Relaxed structures from a DFT study of CH3OH adsorbed on Mo(110) precovered with 1.7 PhEt per nm²

They can include metastable forms and reference structures, such as a clean host or a free molecule. Learned potentials proposed many of the starting structures, and made any amorphous part.

A slab (C25H34Mo100O), relaxed in rev-vdW-DF2 with the first 50 atoms held:
160
Lattice="13.6343 0 0 -4.5448 12.8545 0 0 0 25" pbc="T T F"
Mo 0 0 6
Mo 2.727 0 6
Mo 5.454 0 6
Mo 8.181 0 6
Mo 10.907 0 6
Mo -0.909 2.571 6
Mo 1.818 2.571 6
Mo 4.545 2.571 6
Mo 7.272 2.571 6
Mo 9.998 2.571 6
Mo -1.818 5.142 6
Mo 0.909 5.142 6
Mo 3.636 5.142 6
Mo 6.363 5.142 6
Mo 9.089 5.142 6
Mo -2.727 7.713 6
Mo 0 7.713 6
Mo 2.727 7.713 6
Mo 5.454 7.713 6
Mo 8.181 7.713 6
Mo -3.636 10.284 6
Mo -0.909 10.284 6
Mo 1.818 10.284 6
Mo 4.545 10.284 6
Mo 7.272 10.284 6
Mo 0.909 1.286 8.226
Mo 3.636 1.286 8.226
Mo 6.363 1.286 8.226
Mo 9.089 1.286 8.226
Mo 11.816 1.286 8.226
Mo 0 3.856 8.226
Mo 2.727 3.856 8.226
Mo 5.454 3.856 8.226
Mo 8.181 3.856 8.226
Mo 10.907 3.856 8.226
Mo -0.909 6.427 8.226
Mo 1.818 6.427 8.226
Mo 4.545 6.427 8.226
Mo 7.272 6.427 8.226
Mo 9.999 6.427 8.226
Mo -1.818 8.998 8.226
Mo 0.909 8.998 8.226
Mo 3.636 8.998 8.226
Mo 6.363 8.998 8.226
Mo 9.089 8.998 8.226
Mo -2.727 11.569 8.226
Mo 0 11.569 8.226
Mo 2.727 11.569 8.226
Mo 5.454 11.569 8.226
Mo 8.181 11.569 8.226
Mo 7.266 2.575 10.439
Mo 12.708 2.584 10.445
Mo 6.389 5.142 10.449
Mo 0.902 5.153 10.432
Mo 2.723 7.724 10.433
Mo 4.538 10.298 10.427
Mo 9.995 10.281 10.434
Mo 0.898 12.846 10.449
Mo 6.37 12.847 10.44
Mo 2.724 0.003 10.457
Mo 8.166 0.007 10.475
Mo 1.812 2.573 10.456
Mo 4.549 2.551 10.452
Mo 9.987 2.575 10.473
Mo -1.819 5.148 10.457
Mo 3.64 5.14 10.47
Mo 9.108 5.142 10.467
Mo 0 7.71 10.459
Mo 5.446 7.725 10.46
Mo 8.169 7.711 10.452
Mo 10.89 7.717 10.466
Mo -0.908 10.287 10.484
Mo 1.831 10.28 10.455
Mo 7.275 10.272 10.464
Mo -4.526 12.85 10.47
Mo 9.136 1.244 12.604
Mo 0.882 1.339 12.575
Mo 3.626 1.303 12.583
Mo 11.816 1.296 12.575
Mo 0.011 3.881 12.555
Mo 2.698 3.859 12.563
Mo -0.908 6.437 12.59
Mo 4.553 6.4 12.571
Mo 7.253 6.433 12.575
Mo 10.018 6.398 12.557
Mo -1.825 9.024 12.646
Mo 6.315 8.998 12.564
Mo 0.03 11.593 12.553
Mo 2.711 11.569 12.59
Mo 5.447 11.567 12.571
Mo 6.369 1.298 12.688
Mo 8.152 3.842 12.685
Mo 5.408 3.876 12.741
Mo 10.92 3.853 12.681
Mo 1.823 6.444 12.705
Mo 3.617 9.008 12.668
Mo 9.063 8.979 12.704
Mo 8.153 11.585 12.651
Mo 0.896 9.012 12.766
Mo -2.747 11.607 12.752
C 7.922 2.098 14.588
C 3.371 7.062 14.602
C -2.271 10.197 14.716
C 5.469 2.269 14.785
C 0.943 7.385 14.841
C -3.083 8.979 14.77
C 8.499 10.352 14.788
C 9.308 11.563 14.78
C 6.641 1.418 14.853
H 8.816 1.481 14.851
C 8.072 3.525 14.869
C 5.566 3.722 14.92
C 6.886 4.322 14.874
H 11.848 4.729 14.863
H 4.236 6.408 14.855
C 2.058 6.466 14.882
C 3.604 8.487 14.855
C 1.118 8.829 14.949
C 9.127 9.065 14.932
C 2.472 9.354 14.905
C -2.883 11.507 14.949
O 11.19 4.004 15.019
H 1.791 1.498 15.127
H 4.522 1.827 15.132
H -2.607 8.059 15.123
H -1.252 10.12 15.102
H 7.462 10.435 15.124
H 8.819 12.477 15.13
H 2.627 4.417 15.245
H 6.968 5.365 15.207
H -0.029 6.99 15.174
H 8.992 3.914 15.305
H 4.546 8.806 15.307
H 2.617 10.37 15.276
H 4.771 4.249 15.45
H 8.584 8.249 15.407
H 12.7 2.618 15.494
H 0.377 9.397 15.516
H 2.957 12.426 15.482
H 0.932 4.777 15.557
H 1.184 12.463 15.571
C 1.952 5.186 15.678
H -1.114 12.457 15.671
C 6.638 0.208 15.758
H 11.022 2.175 15.932
C 11.746 2.998 15.897
C -2.182 12.409 15.952
C 1.807 0.965 16.101
H 0.783 0.965 16.506
H 2.433 1.56 16.786
H 11.886 3.423 16.903
H -2.218 11.909 16.942
C 6.727 0.583 17.244
C 2.279 5.381 17.165
H 3.306 5.756 17.298
H 7.638 1.168 17.448
H 5.862 1.195 17.545
H 1.595 6.111 17.623
H 2.189 4.432 17.716
H 2.204 12.539 17.879

A slab (C25H34Mo100O), relaxed in rev-vdW-DF2 with the first 50 atoms held:
160
Lattice="13.6343 0 0 -4.5448 12.8545 0 0 0 25" pbc="T T F"
Mo 0 0 6
Mo 2.727 0 6
Mo 5.454 0 6
Mo 8.181 0 6
Mo 10.907 0 6
Mo -0.909 2.571 6
Mo 1.818 2.571 6
Mo 4.545 2.571 6
Mo 7.272 2.571 6
Mo 9.998 2.571 6
Mo -1.818 5.142 6
Mo 0.909 5.142 6
Mo 3.636 5.142 6
Mo 6.363 5.142 6
Mo 9.089 5.142 6
Mo -2.727 7.713 6
Mo 0 7.713 6
Mo 2.727 7.713 6
Mo 5.454 7.713 6
Mo 8.181 7.713 6
Mo -3.636 10.284 6
Mo -0.909 10.284 6
Mo 1.818 10.284 6
Mo 4.545 10.284 6
Mo 7.272 10.284 6
Mo 0.909 1.286 8.226
Mo 3.636 1.286 8.226
Mo 6.363 1.286 8.226
Mo 9.089 1.286 8.226
Mo 11.816 1.286 8.226
Mo 0 3.856 8.226
Mo 2.727 3.856 8.226
Mo 5.454 3.856 8.226
Mo 8.181 3.856 8.226
Mo 10.907 3.856 8.226
Mo -0.909 6.427 8.226
Mo 1.818 6.427 8.226
Mo 4.545 6.427 8.226
Mo 7.272 6.427 8.226
Mo 9.999 6.427 8.226
Mo -1.818 8.998 8.226
Mo 0.909 8.998 8.226
Mo 3.636 8.998 8.226
Mo 6.363 8.998 8.226
Mo 9.089 8.998 8.226
Mo -2.727 11.569 8.226
Mo 0 11.569 8.226
Mo 2.727 11.569 8.226
Mo 5.454 11.569 8.226
Mo 8.181 11.569 8.226
Mo 10.903 0.009 10.431
Mo -0.911 2.582 10.43
Mo 4.554 2.573 10.433
Mo 0.905 5.148 10.438
Mo 6.37 5.148 10.449
Mo -2.728 7.719 10.443
Mo 2.724 7.717 10.448
Mo 4.537 10.288 10.428
Mo -1.827 12.841 10.448
Mo 5.431 0.006 10.462
Mo 8.173 0 10.478
Mo 13.628 0.009 10.454
Mo 1.821 2.563 10.464
Mo 7.282 2.573 10.477
Mo 10.01 2.569 10.461
Mo 3.633 5.147 10.469
Mo 9.076 5.131 10.455
Mo 11.795 5.148 10.479
Mo 0.002 7.711 10.478
Mo 5.453 7.714 10.459
Mo 8.191 7.692 10.455
Mo -3.61 10.278 10.451
Mo -0.896 10.294 10.456
Mo 1.816 10.29 10.465
Mo 7.277 10.28 10.47
Mo 0.886 1.29 12.582
Mo -0.01 3.846 12.58
Mo 2.655 3.87 12.57
Mo 8.184 3.869 12.575
Mo 10.892 3.851 12.59
Mo -0.859 6.372 12.605
Mo 4.538 6.441 12.571
Mo 7.25 6.444 12.597
Mo 0.934 8.994 12.581
Mo 3.647 9.014 12.584
Mo 6.328 8.994 12.567
Mo 8.199 11.541 12.566
Mo -2.744 11.581 12.565
Mo 0.023 11.562 12.602
Mo 2.725 11.55 12.58
Mo 3.616 1.294 12.671
Mo 11.813 1.287 12.67
Mo 5.439 3.849 12.681
Mo 1.831 6.45 12.709
Mo 10.003 6.437 12.7
Mo -1.824 8.997 12.689
Mo 9.05 9.021 12.742
Mo 5.462 11.578 12.702
Mo 6.362 1.286 12.753
Mo 9.082 1.293 12.755
C 3.709 2.966 14.58
C -2.097 7.206 14.578
C 7.039 12.233 14.588
C 4.727 0.738 14.797
H 2.818 3.585 14.835
H -1.216 6.568 14.839
C 9.092 7.421 14.79
H 7.907 11.579 14.838
C 4.611 12.547 14.838
C 11.815 0.8 14.858
C 9.329 1.136 14.937
C 6.054 1.338 14.925
C 3.525 1.535 14.851
C 10.681 1.663 14.898
C 6.156 2.786 14.899
C 4.993 3.619 14.855
C 10.249 6.549 14.862
C -1.914 8.63 14.872
C 9.22 8.871 14.924
C -3.085 9.447 14.895
C 5.728 11.63 14.872
H 1.022 5.644 15.038
O 1.869 6.15 15.005
H 8.136 6.995 15.135
H 0.1 12.545 15.13
H 1.409 1.548 15.212
H -2.988 10.483 15.24
H 3.648 12.139 15.174
H 12.752 1.119 15.318
H 10.821 2.682 15.263
H 7.087 3.231 15.266
H 5.008 4.599 15.338
H -0.995 8.989 15.338
H 6.292 9.585 15.267
H 8.428 9.416 15.441
H 6.808 0.771 15.474
H 8.58 1.723 15.471
H 11.062 4.683 15.495
H -2.346 12.838 15.506
C 2.322 1.074 15.638
H 9.293 4.786 15.631
H 4.604 9.963 15.599
C 5.628 10.366 15.694
C 10.23 5.354 15.784
H 1.083 7.958 15.751
H 2.847 7.709 15.894
C 1.869 7.22 15.978
H 1.734 6.802 16.986
C 2.418 1.422 17.13
C 5.979 10.591 17.172
H 2.506 2.51 17.274
C 10.377 5.748 17.26
H 7.008 10.969 17.281
H 11.315 6.299 17.427
H 3.303 0.951 17.584
H 9.547 6.398 17.577
H 5.302 11.333 17.624
H 1.526 1.076 17.674
H 5.898 9.656 17.745
H 10.382 4.859 17.909

A slab (C25H34Mo100O), relaxed in rev-vdW-DF2 with the first 50 atoms held:
160
Lattice="13.6343 0 0 -4.5448 12.8545 0 0 0 25" pbc="T T F"
Mo 0 0 6
Mo 2.727 0 6
Mo 5.454 0 6
Mo 8.181 0 6
Mo 10.907 0 6
Mo -0.909 2.571 6
Mo 1.818 2.571 6
Mo 4.545 2.571 6
Mo 7.272 2.571 6
Mo 9.998 2.571 6
Mo -1.818 5.142 6
Mo 0.909 5.142 6
Mo 3.636 5.142 6
Mo 6.363 5.142 6
Mo 9.089 5.142 6
Mo -2.727 7.713 6
Mo 0 7.713 6
Mo 2.727 7.713 6
Mo 5.454 7.713 6
Mo 8.181 7.713 6
Mo -3.636 10.284 6
Mo -0.909 10.284 6
Mo 1.818 10.284 6
Mo 4.545 10.284 6
Mo 7.272 10.284 6
Mo 0.909 1.286 8.226
Mo 3.636 1.286 8.226
Mo 6.363 1.286 8.226
Mo 9.089 1.286 8.226
Mo 11.816 1.286 8.226
Mo 0 3.856 8.226
Mo 2.727 3.856 8.226
Mo 5.454 3.856 8.226
Mo 8.181 3.856 8.226
Mo 10.907 3.856 8.226
Mo -0.909 6.427 8.226
Mo 1.818 6.427 8.226
Mo 4.545 6.427 8.226
Mo 7.272 6.427 8.226
Mo 9.999 6.427 8.226
Mo -1.818 8.998 8.226
Mo 0.909 8.998 8.226
Mo 3.636 8.998 8.226
Mo 6.363 8.998 8.226
Mo 9.089 8.998 8.226
Mo -2.727 11.569 8.226
Mo 0 11.569 8.226
Mo 2.727 11.569 8.226
Mo 5.454 11.569 8.226
Mo 8.181 11.569 8.226
Mo 7.267 2.576 10.439
Mo 12.706 2.585 10.445
Mo 6.389 5.142 10.447
Mo 0.901 5.152 10.432
Mo 2.722 7.724 10.433
Mo -3.634 10.288 10.434
Mo 4.541 10.296 10.429
Mo 0.897 12.845 10.45
Mo 6.37 12.846 10.44
Mo 2.724 0.008 10.453
Mo 8.166 0.007 10.474
Mo 1.811 2.573 10.456
Mo 4.548 2.552 10.455
Mo 9.987 2.575 10.475
Mo -1.819 5.148 10.458
Mo 3.641 5.141 10.468
Mo 9.108 5.141 10.467
Mo 0 7.708 10.458
Mo 5.445 7.726 10.46
Mo 8.174 7.713 10.456
Mo 10.888 7.722 10.471
Mo -0.902 10.286 10.478
Mo 1.833 10.279 10.454
Mo 7.28 10.267 10.47
Mo -4.534 12.851 10.46
Mo 0.027 11.592 12.549
Mo 9.133 1.239 12.605
Mo 0.88 1.339 12.565
Mo 3.624 1.312 12.594
Mo 11.816 1.294 12.578
Mo 0.009 3.878 12.56
Mo 2.694 3.855 12.566
Mo -0.91 6.433 12.591
Mo 4.548 6.396 12.565
Mo 7.263 6.435 12.567
Mo 10.015 6.395 12.562
Mo -1.837 9.008 12.644
Mo 6.315 8.998 12.568
Mo 2.713 11.565 12.588
Mo 5.446 11.565 12.572
Mo 6.363 1.293 12.685
Mo 8.147 3.836 12.688
Mo 5.411 3.883 12.738
Mo 10.916 3.854 12.684
Mo 1.82 6.438 12.702
Mo 3.617 9.002 12.674
Mo 9.074 8.993 12.746
Mo -2.737 11.621 12.707
Mo 8.147 11.575 12.652
Mo 0.893 9.009 12.759
C 7.899 2.071 14.586
C 3.367 7.076 14.598
C -3.038 9.044 14.73
C -2.229 10.266 14.747
C 6.613 1.399 14.849
C 5.445 2.256 14.768
C 0.935 7.378 14.827
C 8.542 10.412 14.778
C 9.347 11.625 14.799
H 8.788 1.447 14.852
C 8.058 3.498 14.87
C 5.551 3.709 14.917
C 6.875 4.299 14.885
H 11.856 4.71 14.881
H 4.235 6.427 14.853
C 2.058 6.469 14.875
C 3.587 8.503 14.858
C 1.097 8.823 14.941
C 2.446 9.358 14.898
C -2.858 11.547 14.926
O 11.181 3.997 15.021
C 9.154 9.101 14.951
H 4.492 1.817 15.109
H 6.6 7.863 15.063
H -2.562 8.132 15.111
H -1.201 10.193 15.1
H 7.509 10.51 15.123
H 8.87 12.549 15.138
H 6.962 5.336 15.226
H -0.034 6.974 15.161
H 8.977 3.881 15.313
H 2.636 4.428 15.272
H 4.516 8.833 15.322
H 2.581 10.376 15.269
H 4.756 4.238 15.446
H -2.313 12.356 15.413
H 12.652 2.58 15.527
H 0.354 9.379 15.518
H 2.894 12.39 15.476
H 0.944 4.787 15.587
H 1.122 12.475 15.592
C 1.963 5.203 15.694
H 8.958 7.093 15.654
C 6.596 0.196 15.761
H 10.956 2.172 15.929
C 11.697 2.981 15.91
C 8.581 8.095 15.935
C 7.064 8.061 16.054
H 6.658 9.01 16.438
H 6.74 7.263 16.739
H 11.824 3.403 16.918
H 9.009 8.317 16.934
C 6.723 0.579 17.242
C 2.295 5.429 17.175
H 3.32 5.812 17.296
H 7.656 1.135 17.424
H 5.884 1.22 17.553
H 1.609 6.167 17.62
H 2.212 4.492 17.747
H 2.183 12.54 17.884

A slab (C25H34Mo100O), relaxed in rev-vdW-DF2 with the first 50 atoms held:
160
Lattice="13.6343 0 0 -4.5448 12.8545 0 0 0 25" pbc="T T F"
Mo 0 0 6
Mo 2.727 0 6
Mo 5.454 0 6
Mo 8.181 0 6
Mo 10.907 0 6
Mo -0.909 2.571 6
Mo 1.818 2.571 6
Mo 4.545 2.571 6
Mo 7.272 2.571 6
Mo 9.998 2.571 6
Mo -1.818 5.142 6
Mo 0.909 5.142 6
Mo 3.636 5.142 6
Mo 6.363 5.142 6
Mo 9.089 5.142 6
Mo -2.727 7.713 6
Mo 0 7.713 6
Mo 2.727 7.713 6
Mo 5.454 7.713 6
Mo 8.181 7.713 6
Mo -3.636 10.284 6
Mo -0.909 10.284 6
Mo 1.818 10.284 6
Mo 4.545 10.284 6
Mo 7.272 10.284 6
Mo 0.909 1.286 8.226
Mo 3.636 1.286 8.226
Mo 6.363 1.286 8.226
Mo 9.089 1.286 8.226
Mo 11.816 1.286 8.226
Mo 0 3.856 8.226
Mo 2.727 3.856 8.226
Mo 5.454 3.856 8.226
Mo 8.181 3.856 8.226
Mo 10.907 3.856 8.226
Mo -0.909 6.427 8.226
Mo 1.818 6.427 8.226
Mo 4.545 6.427 8.226
Mo 7.272 6.427 8.226
Mo 9.999 6.427 8.226
Mo -1.818 8.998 8.226
Mo 0.909 8.998 8.226
Mo 3.636 8.998 8.226
Mo 6.363 8.998 8.226
Mo 9.089 8.998 8.226
Mo -2.727 11.569 8.226
Mo 0 11.569 8.226
Mo 2.727 11.569 8.226
Mo 5.454 11.569 8.226
Mo 8.181 11.569 8.226
Mo 8.19 0.001 10.433
Mo 1.823 2.562 10.442
Mo 3.654 5.147 10.449
Mo 6.368 5.129 10.447
Mo 0.002 7.697 10.439
Mo 8.185 7.702 10.432
Mo -3.618 10.291 10.447
Mo 1.821 10.273 10.437
Mo 9.087 12.844 10.446
Mo 2.709 0 10.452
Mo 5.45 -0.001 10.474
Mo -0.908 2.576 10.472
Mo 4.539 2.588 10.454
Mo 7.278 2.568 10.463
Mo 10.004 2.567 10.452
Mo 0.928 5.132 10.473
Mo 9.089 5.137 10.471
Mo 11.797 5.154 10.47
Mo -2.729 7.73 10.464
Mo 2.715 7.712 10.459
Mo 5.445 7.712 10.475
Mo -0.896 10.266 10.468
Mo 4.53 10.298 10.45
Mo 7.286 10.273 10.457
Mo 6.368 12.845 10.455
Mo 6.4 1.287 12.569
Mo 9.086 1.262 12.575
Mo 11.809 1.264 12.565
Mo 5.471 3.846 12.596
Mo 8.193 3.834 12.575
Mo -0.034 3.9 12.598
Mo -0.881 6.42 12.585
Mo 1.838 6.42 12.586
Mo 4.552 6.403 12.566
Mo -1.797 8.974 12.593
Mo 6.348 9.033 12.575
Mo -2.711 11.56 12.566
Mo -0.008 11.586 12.576
Mo 5.477 11.562 12.584
Mo 8.182 11.586 12.59
Mo 0.93 1.291 12.692
Mo 3.685 1.256 12.74
Mo 2.726 3.841 12.699
Mo 10.904 3.801 12.705
Mo 7.309 6.414 12.685
Mo 10.039 6.424 12.733
Mo 0.931 8.992 12.689
Mo 9.086 9.008 12.673
Mo 2.74 11.552 12.701
Mo 3.667 8.967 12.751
C 1.212 3.074 14.579
C 7.543 8.297 14.572
C 1.198 10.877 14.598
C 3.658 2.861 14.773
H 0.335 3.719 14.838
C 9.988 8.12 14.782
H 6.653 8.92 14.828
C 8.822 8.975 14.842
C 3.636 10.607 14.845
C 2.201 0.835 14.898
C 3.53 1.412 14.922
C 1.029 1.651 14.876
C 2.5 3.734 14.858
C 8.57 6.069 14.918
C 9.886 6.67 14.922
C 7.385 6.866 14.865
C 2.151 8.608 14.905
C 3.491 9.162 14.942
C 0.996 9.45 14.87
H 0.322 11.515 14.855
C 2.502 11.499 14.879
O 10.977 3.819 15.025
H 11.898 4.172 15.043
H 4.616 3.287 15.115
H -2.694 8.564 15.116
H 6.449 0.685 15.246
H 4.6 11.024 15.171
H -2.439 12.653 15.244
H 0.112 1.292 15.347
H 8.493 5.037 15.277
H 6.471 6.505 15.341
H 2.03 7.585 15.266
H 0.072 9.115 15.347
H 8.089 10.954 15.273
H 4.323 0.868 15.438
H 10.694 6.138 15.423
H 4.277 8.587 15.438
H 11.486 1.823 15.48
H 1.686 5.588 15.523
H 8.145 0.339 15.577
H 3.458 5.496 15.626
H 9.826 10.724 15.556
C 8.841 10.238 15.672
C 2.583 12.776 15.682
H 9.816 2.346 15.838
C 2.527 4.921 15.79
C 10.869 2.653 15.869
H 11.164 2.914 16.898
C 8.553 9.976 17.157
C 2.242 12.568 17.165
C 2.41 4.512 17.265
H 7.56 9.521 17.291
H 1.22 12.178 17.285
H 1.479 3.951 17.444
H 3.251 3.865 17.56
H 9.298 9.286 17.584
H 2.933 11.845 17.625
H 6.856 0.66 17.722
H 8.581 10.912 17.736
H 2.409 5.394 17.924

A slab (C24H30Mo100), relaxed in rev-vdW-DF2 with the first 50 atoms held:
154
Lattice="13.6343 0 0 -4.5448 12.8545 0 0 0 25" pbc="T T F"
Mo 0 0 6
Mo 2.727 0 6
Mo 5.454 0 6
Mo 8.181 0 6
Mo 10.907 0 6
Mo -0.909 2.571 6
Mo 1.818 2.571 6
Mo 4.545 2.571 6
Mo 7.272 2.571 6
Mo 9.998 2.571 6
Mo -1.818 5.142 6
Mo 0.909 5.142 6
Mo 3.636 5.142 6
Mo 6.363 5.142 6
Mo 9.089 5.142 6
Mo -2.727 7.713 6
Mo 0 7.713 6
Mo 2.727 7.713 6
Mo 5.454 7.713 6
Mo 8.181 7.713 6
Mo -3.636 10.284 6
Mo -0.909 10.284 6
Mo 1.818 10.284 6
Mo 4.545 10.284 6
Mo 7.272 10.284 6
Mo 0.909 1.286 8.226
Mo 3.636 1.286 8.226
Mo 6.363 1.286 8.226
Mo 9.089 1.286 8.226
Mo 11.816 1.286 8.226
Mo 0 3.856 8.226
Mo 2.727 3.856 8.226
Mo 5.454 3.856 8.226
Mo 8.181 3.856 8.226
Mo 10.907 3.856 8.226
Mo -0.909 6.427 8.226
Mo 1.818 6.427 8.226
Mo 4.545 6.427 8.226
Mo 7.272 6.427 8.226
Mo 9.999 6.427 8.226
Mo -1.818 8.998 8.226
Mo 0.909 8.998 8.226
Mo 3.636 8.998 8.226
Mo 6.363 8.998 8.226
Mo 9.089 8.998 8.226
Mo -2.727 11.569 8.226
Mo 0 11.569 8.226
Mo 2.727 11.569 8.226
Mo 5.454 11.569 8.226
Mo 8.181 11.569 8.226
Mo 10.905 0.009 10.431
Mo -0.911 2.581 10.433
Mo 4.553 2.573 10.434
Mo 0.904 5.144 10.431
Mo -2.73 7.717 10.443
Mo 2.724 7.715 10.448
Mo 4.541 10.29 10.427
Mo -1.829 12.843 10.446
Mo 5.433 0.004 10.464
Mo 13.629 0.009 10.455
Mo 1.822 2.565 10.464
Mo 7.281 2.574 10.478
Mo 10.011 2.569 10.461
Mo 3.643 5.14 10.468
Mo 9.078 5.131 10.454
Mo 11.796 5.148 10.477
Mo 6.368 5.151 10.454
Mo -0.009 7.718 10.47
Mo 5.452 7.715 10.458
Mo 8.188 7.693 10.457
Mo -3.609 10.277 10.452
Mo -0.894 10.296 10.457
Mo 1.818 10.287 10.465
Mo 7.277 10.279 10.47
Mo 3.629 12.853 10.479
Mo 0.892 1.295 12.583
Mo 0.001 3.858 12.58
Mo 2.654 3.9 12.597
Mo 8.184 3.867 12.574
Mo 10.895 3.855 12.588
Mo -0.845 6.387 12.608
Mo 1.821 6.443 12.618
Mo 4.517 6.433 12.592
Mo 7.246 6.44 12.592
Mo 0.932 8.985 12.594
Mo 3.638 8.998 12.586
Mo 6.327 8.989 12.571
Mo 2.729 11.546 12.582
Mo 8.203 11.54 12.567
Mo -2.743 11.581 12.566
Mo 0.024 11.564 12.595
Mo 3.616 1.298 12.665
Mo 11.813 1.286 12.67
Mo 5.436 3.845 12.689
Mo 10.004 6.44 12.696
Mo -1.822 8.998 12.686
Mo 9.055 9.016 12.746
Mo 5.462 11.577 12.693
Mo 6.365 1.285 12.751
Mo 9.086 1.293 12.756
C 3.731 2.987 14.578
C -2.053 7.222 14.581
C 7.044 12.226 14.584
C 4.721 0.746 14.796
C 3.529 1.556 14.844
H 2.846 3.621 14.833
H -1.165 6.597 14.846
C 9.135 7.432 14.815
H 7.916 11.577 14.831
C 4.616 12.525 14.84
C 11.814 0.794 14.858
C 9.328 1.115 14.94
C 6.054 1.33 14.925
C 10.676 1.65 14.903
C 6.173 2.776 14.9
C 5.02 3.623 14.863
C 10.292 6.564 14.862
C -1.877 8.646 14.873
C 9.257 8.881 14.929
C -3.048 9.462 14.889
C 5.737 11.616 14.867
H 0.082 12.554 15.13
H 1.412 1.594 15.206
H 8.183 7.004 15.167
H 6.312 9.565 15.214
H -2.952 10.5 15.23
H 3.655 12.113 15.177
H 12.75 1.116 15.319
H 10.81 2.669 15.272
H 7.111 3.21 15.265
H 5.047 4.6 15.349
H -0.951 9.001 15.33
H 8.466 9.428 15.446
H 2.183 0.018 15.489
H 6.802 0.752 15.47
H 8.575 1.698 15.473
H 11.109 4.685 15.452
C 2.319 1.106 15.628
H 9.34 4.788 15.605
H 4.625 9.927 15.573
C 5.647 10.334 15.663
C 10.279 5.35 15.761
C 2.419 1.441 17.123
C 6.014 10.529 17.141
C 10.44 5.714 17.244
H 7.043 10.907 17.249
H 2.516 2.526 17.276
H 11.384 6.255 17.415
H 3.299 0.956 17.572
H 9.615 6.361 17.58
H 5.34 11.259 17.616
H 1.524 1.099 17.664
H 5.939 9.581 17.694
H 10.446 4.812 17.874
